Relaxed structures: P63/mmc BN(0001) on P-3m1 BaMg2Bi2(0001)

4 cells of BN(0001) on 1 of BaMg2Bi2(0001), with [2-1-10] along [11-20]; the film is strained by −2.9% and −2.9% in the plane and −1.7% along its normal. The learned potential PET-MAD placed the film on the substrate, for up to three pairs of terminations. DFT then relaxed up to 6 Å on each side of the interface, with the rest of the substrate held and the rest of the film rigid, and the same atoms of each slab alone.

The strained slab of P63/mmc BN(0001) alone (24 B and 24 N atoms), relaxed in r2SCAN+rVV10:
48
Lattice="4.8605 0 0 -2.4302 4.2093 0 0 0 30.24" pbc="T T F"
B 0.011 0.051 6.986
B 2.441 0.051 6.986
N 1.226 0.753 6.983
N 3.656 0.753 6.983
B -1.204 2.156 6.986
B 1.226 2.156 6.986
N 0.011 2.857 6.983
N 2.441 2.858 6.983
N 0.008 0.035 10.265
N 2.439 0.035 10.265
B 1.224 0.737 10.265
B 3.654 0.737 10.265
N -1.207 2.14 10.265
N 1.224 2.14 10.265
B 0.009 2.841 10.265
B 2.439 2.841 10.265
B -0.002 0.051 13.529
B 2.429 0.051 13.529
N 1.214 0.752 13.529
N 3.644 0.752 13.529
B -1.217 2.155 13.529
B 1.214 2.155 13.529
N -0.001 2.857 13.529
N 2.429 2.857 13.529
N -0.002 0.051 16.712
N 2.429 0.051 16.712
B 1.214 0.752 16.712
B 3.644 0.752 16.712
N -1.217 2.155 16.712
N 1.214 2.155 16.712
B -0.001 2.857 16.712
B 2.429 2.857 16.712
B -0.01 0.044 19.975
B 2.42 0.044 19.975
N 1.205 0.745 19.976
N 3.635 0.745 19.976
B -1.225 2.148 19.975
B 1.205 2.148 19.975
N -0.01 2.85 19.976
N 2.42 2.85 19.976
N 0.011 0.057 23.249
N 2.441 0.057 23.249
N -1.205 2.162 23.249
N 1.226 2.162 23.249
B 1.226 0.759 23.252
B 3.656 0.759 23.252
B 0.01 2.864 23.252
B 2.441 2.864 23.252
